Relaxed structures from a DFT study of interstitial H near the interface of SiO2 on Si(111)

They can include metastable forms and reference structures, such as a clean host or a free molecule. Learned potentials proposed many of the starting structures, and made any amorphous part.

A periodic cell (H7O85Si182, net moment 1 μB), relaxed in r2SCAN:
274
Lattice="11.5491 0 0 0 13.3358 0 -0.2515 0.7446 30.4363" pbc="T T T"
Si 8.994 10.596 0.226
Si 9.515 3.631 0.538
Si 7.593 0.3 0.676
Si 11.422 0.299 0.671
Si 1.93 3.468 0.721
Si 0.003 6.935 0.703
Si 3.715 6.95 0.738
Si 1.786 10.295 0.704
Si 5.549 10.334 0.712
Si 3.767 0.409 0.759
Si 5.639 3.631 0.812
Si 7.595 6.853 0.831
Si 7.613 2.53 1.429
Si 11.435 2.521 1.421
Si 7.533 9.15 1.372
Si 1.832 12.538 1.416
Si 1.863 5.734 1.481
Si 9.597 5.817 1.457
Si 11.49 9.131 1.521
Si 3.684 9.169 1.524
Si 5.667 12.544 1.489
Si 9.521 12.517 1.461
Si 5.628 5.842 1.578
Si 3.795 2.517 1.741
Si 7.632 2.495 3.806
Si 11.457 2.5 3.804
Si 1.853 5.784 3.846
Si 9.578 5.812 3.822
Si 11.469 9.145 3.849
Si 7.612 9.159 3.759
Si 1.837 12.508 3.796
Si 5.68 12.512 3.845
Si 9.539 12.469 3.814
Si 5.672 5.832 3.91
Si 3.753 9.16 3.866
Si 3.777 2.498 4.033
Si 9.544 1.366 4.597
Si 7.633 4.718 4.607
Si 11.473 4.699 4.643
Si 1.84 8.017 4.629
Si 9.528 8.043 4.601
Si 5.698 8.069 4.631
Si 3.75 11.395 4.625
Si 7.606 11.369 4.596
Si 11.471 11.378 4.607
Si 1.811 1.371 4.651
Si 5.728 1.377 4.673
Si 3.763 4.73 4.723
Si 1.827 1.367 7.012
Si 5.721 1.371 7.017
Si 9.549 1.372 6.965
Si 7.636 4.721 6.967
Si 11.479 4.708 6.994
Si 1.852 8.03 6.981
Si 9.542 8.043 6.973
Si 5.705 8.061 6.989
Si 3.765 11.387 6.989
Si 7.626 11.369 6.961
Si 11.471 11.38 6.967
Si 3.774 4.721 7.052
Si 7.638 0.247 7.771
Si 3.772 0.272 7.789
Si 11.451 0.253 7.79
Si 1.842 3.594 7.792
Si 5.721 3.604 7.769
Si 9.547 3.597 7.754
Si 3.781 6.947 7.788
Si 7.62 6.938 7.781
Si 11.472 6.936 7.767
Si 1.836 10.257 7.754
Si 5.698 10.281 7.773
Si 9.55 10.267 7.765
Si 7.635 0.247 10.125
Si 1.853 3.598 10.14
Si 5.734 3.602 10.115
Si 9.555 3.604 10.105
Si -0.058 6.938 10.126
Si 3.787 6.937 10.134
Si 7.627 6.94 10.148
Si 1.835 10.25 10.11
Si 5.707 10.277 10.132
Si 9.559 10.272 10.135
Si 3.78 0.271 10.157
Si 11.454 0.252 10.15
Si -0.087 2.487 10.899
Si 3.803 2.52 10.9
Si 7.65 2.469 10.894
Si 1.867 5.82 10.924
Si 5.697 5.812 10.925
Si 9.567 5.83 10.893
Si 3.77 9.163 10.888
Si 7.635 9.172 10.927
Si 1.84 12.466 10.893
Si 5.71 12.49 10.942
Si -0.084 9.147 10.95
Si 9.529 12.482 10.97
Si -0.075 2.49 13.243
Si 3.824 2.546 13.249
Si 7.671 2.465 13.244
Si 9.593 5.834 13.24
Si 3.771 9.16 13.229
Si 1.837 12.449 13.24
Si 1.887 5.819 13.287
Si 5.696 5.801 13.286
Si -0.089 9.138 13.329
Si 7.647 9.175 13.291
Si 5.715 12.491 13.311
Si 9.51 12.49 13.347
Si 1.893 1.375 13.858
Si 7.673 4.699 13.943
Si 5.725 1.407 14.034
Si -0.045 4.707 14.04
Si 5.703 8.051 13.963
Si 3.774 11.364 14.037
Si 9.579 1.39 14.133
Si 1.876 8.04 14.065
Si 9.521 8.017 14.135
Si -0.113 11.376 14.08
Si 3.778 4.732 14.202
Si 7.597 11.361 14.208
Si 1.938 1.352 16.142
Si 7.709 4.665 16.255
Si 5.705 8.052 16.281
Si 5.727 1.419 16.378
Si -0.004 4.72 16.391
Si 1.897 8.044 16.421
Si 3.75 11.351 16.385
Si 11.384 11.369 16.439
Si 9.615 1.413 16.529
Si 9.492 7.952 16.529
Si 7.561 11.342 16.637
Si 3.785 4.74 16.654
Si 3.809 13.591 17.045
Si 1.776 10.282 17.109
Si 0.079 13.626 17.086
Si 1.828 3.455 17.177
Si 5.818 3.648 17.169
Si 9.629 3.686 17.25
Si 7.467 6.8 17.16
Si -0.027 6.938 17.183
Si 7.616 13.656 17.2
Si 3.867 7.06 17.33
Si 5.567 10.166 17.294
Si 9.505 10.164 17.323
H 3.763 13.625 18.524
O 6.947 6.48 18.718
O 1.656 10.321 18.742
O 0.556 13.788 18.668
O 7.427 0.556 18.826
O 1.544 2.991 18.755
O 6.179 3.879 18.774
O 9.744 3.92 18.889
O 4.151 7.457 18.934
O 5.251 9.868 18.909
O 9.577 9.925 18.969
Si 0.174 6.843 19.515
Si 1.216 1.627 19.572
Si 6.591 5.184 19.654
H 1.215 5.859 19.893
Si 4.545 8.746 19.877
O 10.258 6.297 20.048
O 8.004 11.674 20.05
O 0.605 8.303 20.136
Si 9.542 4.838 20.221
Si 1.619 9.579 20.168
Si 8.044 13.279 20.173
O 2.557 1.076 20.286
Si 8.919 10.382 20.375
O 9.553 13.802 20.366
O 7.949 4.914 20.488
O 3.145 9.205 20.544
O 0.149 1.911 20.746
O 5.326 5.404 20.651
O 7.994 9.255 21.064
O 5.535 8.526 21.163
O 1.125 10.672 21.24
O 10.057 10.744 21.44
O 7.217 13.739 21.447
Si 10.65 0.907 21.462
O 10.186 4.178 21.526
O 4.791 1.356 21.57
Si 3.192 1.437 21.719
Si -0.113 11.303 22.041
O -0.145 12.916 21.98
Si 6.72 9.201 22.065
O 2.742 2.934 22.156
Si 5.203 5.542 22.258
Si 6.064 0.877 22.43
O 1.375 6.775 22.611
O 6.344 10.683 22.609
O 10.026 1.803 22.666
O 6.641 6.147 22.661
O 3.94 6.455 22.73
Si 10.458 3.365 22.881
O 2.668 13.746 22.867
O 5.146 4.129 23.038
H 0.599 7.191 22.994
O 0.448 3.435 23.276
O 6.652 2.051 23.354
O 5.627 13.023 23.406
Si 2.015 3.371 23.543
O 7.092 8.453 23.474
Si 2.572 6.324 23.609
O 0.006 10.826 23.567
Si 6.077 11.578 23.929
Si 7.02 6.929 24.008
Si 6.016 3.308 24.12
O 9.704 4.057 24.115
O 2.503 4.788 24.081
Si 2.281 0.681 24.426
O 8.428 6.374 24.613
O 2.357 2.272 24.679
O 0.76 13.573 24.683
O 7.23 4.105 24.797
O 4.843 11.034 24.812
O 2.315 10.853 24.943
O 7.367 11.716 24.916
H 9.869 13.031 24.872
Si 8.653 4.81 25.049
O 2.429 7.134 25.01
Si 0.734 10.549 24.971
O 5.793 6.635 25.051
O 5.024 2.874 25.319
O 0.61 8.977 25.273
O 3.314 13.223 25.38
Si 3.559 11.635 25.59
Si 11.115 13.027 25.634
Si 1.502 7.903 26.085
O 0.032 11.518 26.063
Si 7.553 11.958 26.513
O 9.119 4.724 26.595
Si 5.742 6.267 26.635
Si 5.061 3.26 26.89
O 0.396 7.05 26.942
O 7.498 13.523 26.896
O 10.939 13.956 26.934
O 5.796 4.701 27.018
O 8.974 11.331 26.985
O 7.065 7.013 27.149
O 2.481 8.582 27.185
O 3.764 11.405 27.18
O 4.376 6.788 27.291
O 6.375 11.216 27.301
O 8.433 2.471 27.642
O 3.598 3.334 27.55
O 10.668 9.278 27.6
O 5.861 2.115 27.684
O 10.907 3.153 27.782
Si 9.399 3.733 27.846
Si 7.28 1.406 27.932
O 1.544 1.776 27.914
Si -0.056 1.661 28.022
Si 10.94 7.727 28.03
Si 3.761 8.069 28.035
Si 5.014 10.81 28.025
O 9.496 7 28.114
O 4.903 9.202 28.066
Si 9.42 10.201 28.052
O 8.137 9.215 28.232
Si 8.002 7.605 28.289
Si 2.671 2.65 28.672
O 9.17 4.4 29.312
O 7.343 0.946 29.47
O 11.049 1.085 29.466
O 0.027 7.662 29.51
O 3.346 7.671 29.532
O 9.813 10.825 29.499
O 5.017 11.346 29.539
O 3.507 1.602 29.597
O 1.97 3.829 29.562
O 7.272 7.223 29.663
H 1.563 10.969 29.651
H 5.25 4.378 29.764
H 7.672 11.906 29.784

A periodic cell (H7O85Si182, charge -1), relaxed in r2SCAN:
274
Lattice="11.5491 0 0 0 13.3358 0 -0.2515 0.7446 30.4363" pbc="T T T"
Si 9.489 3.613 0.542
Si 9.578 10.331 0.648
Si 11.433 0.296 0.718
Si 1.956 3.49 0.737
Si 0.028 6.963 0.743
Si 3.774 6.996 0.746
Si 1.855 10.324 0.737
Si 5.643 10.403 0.651
Si 3.795 0.412 0.813
Si 7.612 6.903 0.844
Si 7.626 0.365 0.874
Si 5.685 3.633 0.861
Si 7.599 9.216 1.348
Si 11.446 2.541 1.41
Si 9.607 5.824 1.437
Si 1.903 5.769 1.471
Si 3.78 9.225 1.509
Si 11.479 9.203 1.495
Si 9.514 12.534 1.524
Si 1.853 12.559 1.474
Si 5.714 12.584 1.526
Si 7.638 2.549 1.554
Si 5.663 5.857 1.594
Si 3.814 2.537 1.761
Si 11.466 2.523 3.802
Si 1.877 5.808 3.841
Si 9.586 5.834 3.814
Si 7.623 9.2 3.753
Si 11.482 9.187 3.849
Si 1.851 12.522 3.846
Si 7.648 2.56 3.888
Si 5.692 5.859 3.929
Si 3.781 9.197 3.863
Si 5.665 12.51 3.866
Si 9.58 12.489 3.858
Si 3.795 2.516 4.052
Si 9.557 1.393 4.619
Si 11.489 4.725 4.631
Si 1.856 8.05 4.602
Si 5.715 8.098 4.633
Si 9.539 8.071 4.583
Si 7.62 11.404 4.603
Si 1.821 1.397 4.66
Si 5.744 1.387 4.683
Si 3.78 4.751 4.728
Si 7.651 4.771 4.666
Si 3.755 11.407 4.679
Si 11.491 11.401 4.663
Si 1.832 1.386 7.02
Si 5.725 1.382 7.024
Si 9.562 1.392 6.98
Si 11.486 4.727 6.986
Si 7.645 4.762 7.009
Si 1.86 8.053 6.964
Si 5.716 8.084 6.994
Si 9.547 8.064 6.964
Si 3.761 11.393 7.03
Si 7.631 11.385 6.967
Si 11.49 11.388 7.009
Si 3.783 4.739 7.056
Si 3.775 0.286 7.8
Si 7.645 0.263 7.778
Si 11.46 0.269 7.807
Si 1.847 3.614 7.793
Si 5.727 3.618 7.772
Si 9.558 3.618 7.763
Si 3.785 6.968 7.783
Si 7.628 6.972 7.805
Si 11.479 6.955 7.755
Si 1.843 10.261 7.793
Si 5.706 10.298 7.789
Si 9.553 10.282 7.773
Si 7.637 0.254 10.13
Si 1.854 3.608 10.141
Si 5.735 3.61 10.116
Si 9.56 3.615 10.112
Si -0.058 6.948 10.119
Si 3.786 6.948 10.13
Si 1.835 10.248 10.137
Si 5.71 10.284 10.146
Si 9.557 10.279 10.141
Si 3.779 0.278 10.165
Si 11.457 0.26 10.163
Si 7.631 6.961 10.164
Si -0.084 2.496 10.905
Si 3.802 2.527 10.9
Si 7.651 2.477 10.895
Si 1.865 5.83 10.92
Si 5.697 5.82 10.921
Si 9.569 5.841 10.896
Si 3.773 9.168 10.902
Si 7.638 9.185 10.945
Si 1.841 12.469 10.903
Si 5.71 12.498 10.948
Si -0.091 9.149 10.96
Si 9.53 12.488 10.976
Si -0.077 2.49 13.247
Si 3.819 2.543 13.245
Si 7.667 2.465 13.243
Si 9.588 5.836 13.243
Si 3.766 9.158 13.238
Si 1.834 12.447 13.247
Si 1.878 5.82 13.282
Si 5.691 5.8 13.28
Si -0.102 9.135 13.333
Si 7.643 9.177 13.302
Si 5.709 12.49 13.315
Si 9.506 12.488 13.352
Si 1.889 1.373 13.861
Si 7.668 4.699 13.943
Si 5.72 1.407 14.034
Si -0.052 4.705 14.042
Si 5.698 8.047 13.96
Si 3.769 11.361 14.047
Si 9.574 1.389 14.13
Si 1.863 8.039 14.061
Si 9.512 8.014 14.147
Si -0.116 11.372 14.086
Si 3.769 4.727 14.188
Si 7.59 11.36 14.214
Si 1.929 1.338 16.144
Si 7.696 4.656 16.256
Si 5.687 8.034 16.271
Si 5.719 1.407 16.376
Si -0.021 4.706 16.39
Si 1.871 8.032 16.413
Si 3.739 11.338 16.395
Si 11.378 11.355 16.445
Si 9.604 1.4 16.523
Si 9.477 7.941 16.54
Si 3.768 4.718 16.631
Si 7.546 11.324 16.637
Si 3.803 13.58 17.048
Si 1.767 10.266 17.124
Si 0.066 13.614 17.081
Si 1.81 3.442 17.172
Si 5.802 3.637 17.161
Si 7.448 6.79 17.16
Si -0.043 6.92 17.191
Si 7.608 13.637 17.193
Si 9.613 3.67 17.253
Si 3.837 7.031 17.29
Si 5.551 10.14 17.296
Si 9.493 10.156 17.323
H 3.765 13.619 18.527
O 6.911 6.477 18.713
O 0.539 13.78 18.663
O 7.428 0.528 18.819
O 1.524 2.987 18.753
O 6.146 3.874 18.769
O 1.657 10.291 18.76
O 9.724 3.896 18.895
O 4.096 7.407 18.899
O 5.229 9.813 18.905
O 9.568 9.935 18.97
Si 0.163 6.807 19.521
Si 1.2 1.619 19.565
Si 6.555 5.18 19.648
H 1.202 5.821 19.898
Si 4.523 8.672 19.851
O 10.248 6.264 20.061
O 0.598 8.267 20.137
O 7.981 11.658 20.091
Si 9.511 4.814 20.227
Si 1.618 9.539 20.182
Si 8.043 13.266 20.173
O 2.545 1.066 20.266
Si 8.902 10.361 20.381
O 9.56 13.772 20.352
O 7.917 4.91 20.473
O 5.291 5.401 20.644
O 3.144 9.152 20.551
O 0.14 1.895 20.746
O 7.98 9.207 21.03
O 5.543 8.358 21.087
O 1.117 10.619 21.263
O 10.045 10.703 21.448
O 7.23 13.786 21.43
Si 10.649 0.877 21.456
O 4.776 1.325 21.545
O 10.117 4.143 21.544
Si 3.18 1.423 21.701
Si 6.685 9.09 21.999
Si -0.126 11.268 22.048
O -0.144 12.88 21.957
O 2.728 2.922 22.134
Si 5.178 5.522 22.254
Si 6.042 0.834 22.412
O 6.161 10.548 22.458
O 1.373 6.808 22.625
O 10.023 1.761 22.667
O 6.627 6.089 22.668
O 3.931 6.445 22.759
O 2.649 13.736 22.845
Si 10.432 3.329 22.89
O 5.118 4.087 22.987
H 0.602 7.224 23.016
O 0.431 3.431 23.24
O 5.625 12.919 23.309
O 6.575 1.986 23.388
O 7.082 8.393 23.43
Si 1.996 3.361 23.52
Si 2.554 6.322 23.629
O -0.026 10.815 23.58
Si 6.016 11.442 23.794
Si 7.014 6.88 24.01
Si 5.962 3.282 24.1
O 9.694 3.991 24.149
O 2.473 4.778 24.064
Si 2.278 0.671 24.41
O 8.418 6.312 24.617
O 2.334 2.263 24.655
O 4.792 10.987 24.738
O 7.38 11.422 24.671
O 0.764 13.556 24.68
O 7.202 4.054 24.762
O 2.289 10.877 24.929
H 9.885 13.063 24.873
O 2.381 7.107 25.043
Si 0.716 10.563 24.983
Si 8.623 4.745 25.066
O 5.796 6.595 25.064
O 4.941 2.93 25.293
O 0.604 8.996 25.302
O 3.339 13.225 25.34
Si 3.559 11.632 25.56
Si 11.119 13.038 25.65
Si 1.491 7.922 26.122
O 0.023 11.528 26.078
O 7.496 13.56 26.131
Si 7.555 11.93 26.213
O 9.044 4.633 26.622
Si 5.756 6.23 26.655
O 8.94 11.344 26.832
Si 5.098 3.213 26.88
O 5.828 4.662 27.033
O 0.352 7.145 26.998
O 10.971 13.963 26.951
O 6.355 11.302 27.077
O 3.777 11.413 27.149
O 7.078 6.984 27.156
O 2.517 8.586 27.184
O 4.399 6.774 27.311
Si 7.333 1.157 27.469
O 5.946 1.995 27.498
O 8.474 2.285 27.59
O 3.677 3.284 27.616
O 10.604 9.4 27.745
O 10.877 3.131 27.849
O 1.556 1.812 27.92
Si 9.332 3.617 27.864
Si 5.088 10.845 27.933
Si 3.822 8.101 28.017
O 4.97 9.229 27.952
Si 9.286 10.319 28.039
Si -0.039 1.652 28.065
Si 10.906 7.832 28.092
O 9.475 7.075 28.159
O 8.047 9.269 28.163
Si 7.967 7.658 28.289
O 7.425 13.342 28.577
Si 2.697 2.637 28.712
O 9.045 4.291 29.318
O 9.468 11.107 29.434
O 11.118 1.041 29.504
O 0.034 7.715 29.545
O 3.439 7.761 29.535
O 5.166 11.342 29.459
H 7.418 13.704 29.517
O 3.496 1.57 29.64
O 2.013 3.841 29.581
O 7.238 7.305 29.669
H 1.613 11.041 29.68
H 5.324 4.353 29.81

A periodic cell (H7O85Si182, charge -1), relaxed in r2SCAN:
274
Lattice="11.5491 0 0 0 13.3358 0 -0.2515 0.7446 30.4363" pbc="T T T"
Si 9.515 3.627 0.566
Si 7.587 0.215 0.654
Si 11.441 0.289 0.691
Si 0.008 6.912 0.701
Si 3.737 6.942 0.74
Si 1.825 10.289 0.71
Si 5.58 10.363 0.666
Si 3.768 0.405 0.799
Si 1.937 3.476 0.764
Si 5.651 3.604 0.837
Si 7.594 6.863 0.838
Si 9.523 10.247 1.267
Si 7.625 2.466 1.408
Si 11.439 2.517 1.433
Si 7.504 9.157 1.385
Si 1.841 12.528 1.447
Si 1.872 5.742 1.491
Si 9.591 5.817 1.471
Si 11.505 9.121 1.507
Si 3.735 9.17 1.502
Si 5.657 12.535 1.517
Si 9.524 12.531 1.506
Si 5.642 5.826 1.582
Si 3.795 2.512 1.775
Si 7.638 2.477 3.8
Si 11.463 2.504 3.821
Si 9.572 5.809 3.833
Si 7.576 9.159 3.763
Si 1.837 12.499 3.822
Si 9.537 12.517 3.845
Si 1.86 5.793 3.858
Si 5.667 5.824 3.919
Si 11.48 9.13 3.851
Si 3.763 9.153 3.859
Si 5.683 12.501 3.869
Si 3.776 2.49 4.062
Si 9.556 1.401 4.644
Si 7.629 4.702 4.595
Si 11.479 4.704 4.636
Si 1.853 8.023 4.644
Si 9.516 8.05 4.574
Si 3.754 11.381 4.627
Si 7.62 11.366 4.586
Si 11.458 11.372 4.59
Si 1.811 1.361 4.66
Si 5.735 1.37 4.676
Si 3.763 4.726 4.725
Si 5.68 8.044 4.659
Si 1.822 1.359 7.017
Si 5.721 1.363 7.02
Si 9.547 1.385 6.999
Si 7.633 4.712 6.958
Si 11.476 4.703 6.989
Si 1.861 8.022 6.99
Si 5.69 8.045 7.01
Si 9.536 8.036 6.952
Si 3.762 11.374 6.99
Si 7.622 11.363 6.954
Si 11.467 11.372 6.954
Si 3.773 4.721 7.054
Si 1.83 10.249 7.75
Si 7.637 0.238 7.772
Si 11.449 0.241 7.786
Si 3.771 0.261 7.781
Si 1.841 3.589 7.786
Si 5.718 3.597 7.761
Si 9.543 3.601 7.766
Si 3.777 6.941 7.809
Si 7.619 6.929 7.768
Si 11.469 6.933 7.752
Si 5.697 10.27 7.77
Si 9.547 10.257 7.753
Si 3.779 0.259 10.15
Si 1.851 3.587 10.134
Si 5.734 3.59 10.106
Si 9.556 3.603 10.112
Si -0.059 6.929 10.114
Si 3.784 6.918 10.146
Si 7.627 6.928 10.136
Si 1.832 10.238 10.104
Si 5.706 10.264 10.128
Si 9.557 10.258 10.123
Si 7.634 13.571 10.123
Si 11.452 13.572 10.145
Si -0.087 2.474 10.889
Si 3.803 2.507 10.885
Si 7.65 2.459 10.884
Si 1.858 5.804 10.919
Si 5.7 5.797 10.921
Si 9.567 5.828 10.892
Si -0.086 9.134 10.939
Si 3.769 9.15 10.88
Si 7.636 9.157 10.914
Si 1.841 12.452 10.886
Si 5.707 12.477 10.933
Si 9.529 12.465 10.96
Si -0.075 2.475 13.233
Si 3.822 2.531 13.233
Si 7.668 2.453 13.233
Si 9.585 5.829 13.236
Si 3.767 9.146 13.22
Si 1.836 12.434 13.232
Si 1.878 5.805 13.278
Si 5.698 5.783 13.279
Si -0.095 9.122 13.32
Si 7.644 9.159 13.278
Si 5.708 12.477 13.3
Si 9.508 12.473 13.336
Si 1.893 1.359 13.847
Si 7.674 4.684 13.941
Si 5.7 8.033 13.948
Si 5.722 1.393 14.02
Si -0.055 4.693 14.022
Si 3.771 11.347 14.031
Si 9.576 1.374 14.114
Si 1.87 8.026 14.053
Si 9.515 8.007 14.137
Si -0.113 11.36 14.069
Si 3.774 4.716 14.181
Si 7.591 11.345 14.187
Si 1.936 1.335 16.131
Si 7.705 4.646 16.255
Si 5.696 8.028 16.265
Si 5.722 1.4 16.363
Si -0.021 4.703 16.368
Si 1.886 8.028 16.409
Si 3.744 11.33 16.38
Si 11.383 11.351 16.428
Si 9.607 1.394 16.508
Si 9.48 7.944 16.536
Si 3.778 4.718 16.626
Si 7.546 11.322 16.612
Si 3.807 13.572 17.038
Si 1.812 3.448 17.145
Si 1.772 10.263 17.111
Si 0.069 13.612 17.063
Si 5.807 3.628 17.153
Si 9.624 3.661 17.246
Si 7.455 6.781 17.159
Si -0.036 6.917 17.172
Si 7.611 13.632 17.179
Si 3.854 7.031 17.301
Si 5.559 10.137 17.285
Si 9.492 10.167 17.309
H 3.77 13.602 18.518
O 1.497 3.009 18.728
O 6.919 6.461 18.717
O 1.663 10.3 18.75
O 0.53 13.787 18.653
O 7.426 0.519 18.809
O 6.153 3.856 18.765
O 9.748 3.881 18.893
O 4.13 7.41 18.914
O 5.25 9.82 18.904
O 9.55 9.989 18.965
Si 1.183 1.641 19.537
Si 0.172 6.807 19.498
Si 6.572 5.158 19.644
H 1.214 5.826 19.887
Si 4.543 8.688 19.856
O 10.26 6.26 20.05
O 0.603 8.27 20.119
O 2.539 1.115 20.241
Si 9.531 4.806 20.216
Si 1.625 9.539 20.165
O 7.943 11.678 20.154
Si 8.026 13.289 20.179
Si 8.894 10.39 20.383
O 9.554 13.763 20.352
O 7.937 4.889 20.467
O 3.152 9.16 20.542
O 0.128 1.911 20.728
O 5.319 5.362 20.664
O 8.001 9.215 21.036
O 5.548 8.42 21.125
O 1.122 10.614 21.256
O 7.226 0.541 21.425
Si 10.652 0.882 21.438
O 10.046 10.73 21.444
O 4.777 1.47 21.485
O 10.14 4.153 21.547
Si 3.178 1.509 21.658
O -0.119 12.897 21.939
Si 6.724 9.109 22.026
Si -0.116 11.283 22.027
O 2.716 3 22.105
Si 5.209 5.492 22.27
Si 5.988 0.881 22.364
O 1.425 6.863 22.584
O 6.288 10.572 22.557
O 10.021 1.759 22.655
O 6.66 6.06 22.677
O 3.971 6.434 22.756
O 2.675 13.81 22.811
Si 10.441 3.322 22.882
O 5.132 4.075 23.048
H 0.651 7.293 22.954
O 5.448 12.911 23.112
O 0.434 3.399 23.26
O 7.131 8.375 23.436
O 6.492 1.913 23.488
Si 2.003 3.4 23.51
Si 2.581 6.358 23.604
O -0.02 10.848 23.568
Si 5.973 11.56 23.786
Si 7.046 6.865 24.008
O 2.441 4.825 24.061
Si 5.963 3.265 24.169
O 9.712 3.977 24.151
Si 2.315 0.72 24.379
O 2.395 2.308 24.638
O 8.439 6.295 24.636
O 4.795 11.02 24.742
O 7.248 11.872 24.741
O 0.798 13.606 24.661
O 7.235 4.017 24.786
O 2.286 10.901 24.937
H 9.898 13.132 24.856
O 2.427 7.165 25.008
Si 0.712 10.58 24.968
Si 8.647 4.728 25.073
O 5.825 6.594 25.059
O 0.606 9.01 25.275
O 3.356 13.251 25.316
O 4.98 2.975 25.41
Si 3.554 11.659 25.556
Si 11.147 13.085 25.61
Si 1.498 7.931 26.085
O 0.017 11.565 26.054
Si 7.511 11.955 26.338
O 9.078 4.627 26.627
O 8.903 11.162 26.59
Si 5.782 6.328 26.665
O 0.38 7.09 26.932
O 7.556 13.487 26.857
O 10.998 13.978 26.94
Si 5.136 3.33 26.978
O 5.898 4.769 27.096
O 7.037 7.215 27.138
O 3.778 11.444 27.145
O 2.481 8.603 27.185
O 6.367 11.2 27.169
O 4.384 6.821 27.273
O 10.686 9.34 27.617
O 5.964 2.142 27.684
O 3.691 3.397 27.671
O 8.533 2.357 27.802
O 10.945 3.163 27.839
O 1.6 1.824 27.909
Si 9.417 3.693 27.91
Si 9.424 10.324 27.876
Si 7.322 1.323 27.954
Si 0.005 1.676 28.046
O 9.465 7.073 28.041
Si 10.923 7.773 28.019
Si 3.761 8.09 28.039
Si 5.036 10.843 27.983
O 4.887 9.241 28.07
Si 8.005 7.731 28.302
O 8.216 9.344 28.361
Si 2.712 2.677 28.725
H 10.171 12.241 28.824
O 9.761 11.397 29.047
O 9.184 4.428 29.333
O 7.299 0.721 29.446
O 11.117 1.011 29.459
O -0.007 7.655 29.497
O 3.354 7.669 29.527
O 5.12 11.414 29.48
O 3.518 1.595 29.63
O 1.973 3.836 29.6
O 7.281 7.284 29.654
H 1.573 11.007 29.651
H 5.238 4.361 29.791
